Relaxed surfaces of GaSi7V8As8 (P-4m2)

Miller indices refer to the conventional cell with roughly a = 6.8 Å, c = 7.5 Å. A slab's termination, or an adsorbate's site, needn't be the most stable one. Unless it was free, the lattice is the bulk crystal's, which may come from another functional.

A (001) slab (16 As, 2 Ga, 14 Si and 16 V atoms), relaxed in r2SCAN:
48
Lattice="6.7916 0 0 0 6.7916 0 0 0 27.8165" pbc="T T F"
As 1.711 3.396 7.295
As 5.081 3.396 7.295
As 1.68 0 7.359
As 5.112 0 7.359
V 3.396 1.693 8.308
V 0 1.752 8.274
V 0 5.04 8.274
V 3.396 5.099 8.308
Ga 0 0 10.179
Si 3.396 0 10.182
Si 1.705 1.705 10.17
Si 5.086 1.705 10.17
Si 0 3.396 10.164
Si 3.396 3.396 10.173
Si 1.705 5.087 10.17
Si 5.086 5.087 10.17
V 1.734 0 12.089
V 5.058 0 12.089
V 1.7 3.396 12.061
V 5.092 3.396 12.061
As 0 1.686 13.025
As 0 5.105 13.025
As 3.396 1.697 13.055
As 3.396 5.094 13.055
As 1.686 0 14.791
As 5.105 0 14.791
As 1.697 3.396 14.762
As 5.094 3.396 14.762
V 0 1.734 15.728
V 0 5.058 15.728
V 3.396 1.7 15.756
V 3.396 5.092 15.756
Ga 0 0 17.638
Si 1.705 1.705 17.647
Si 5.087 1.705 17.647
Si 0 3.396 17.634
Si 3.396 3.396 17.643
Si 1.705 5.086 17.647
Si 5.087 5.086 17.647
Si 3.396 0 17.652
V 1.752 0 19.542
V 5.04 0 19.542
V 1.693 3.396 19.509
V 5.099 3.396 19.509
As 0 1.68 20.458
As 3.396 1.711 20.522
As 0 5.112 20.458
As 3.396 5.081 20.522
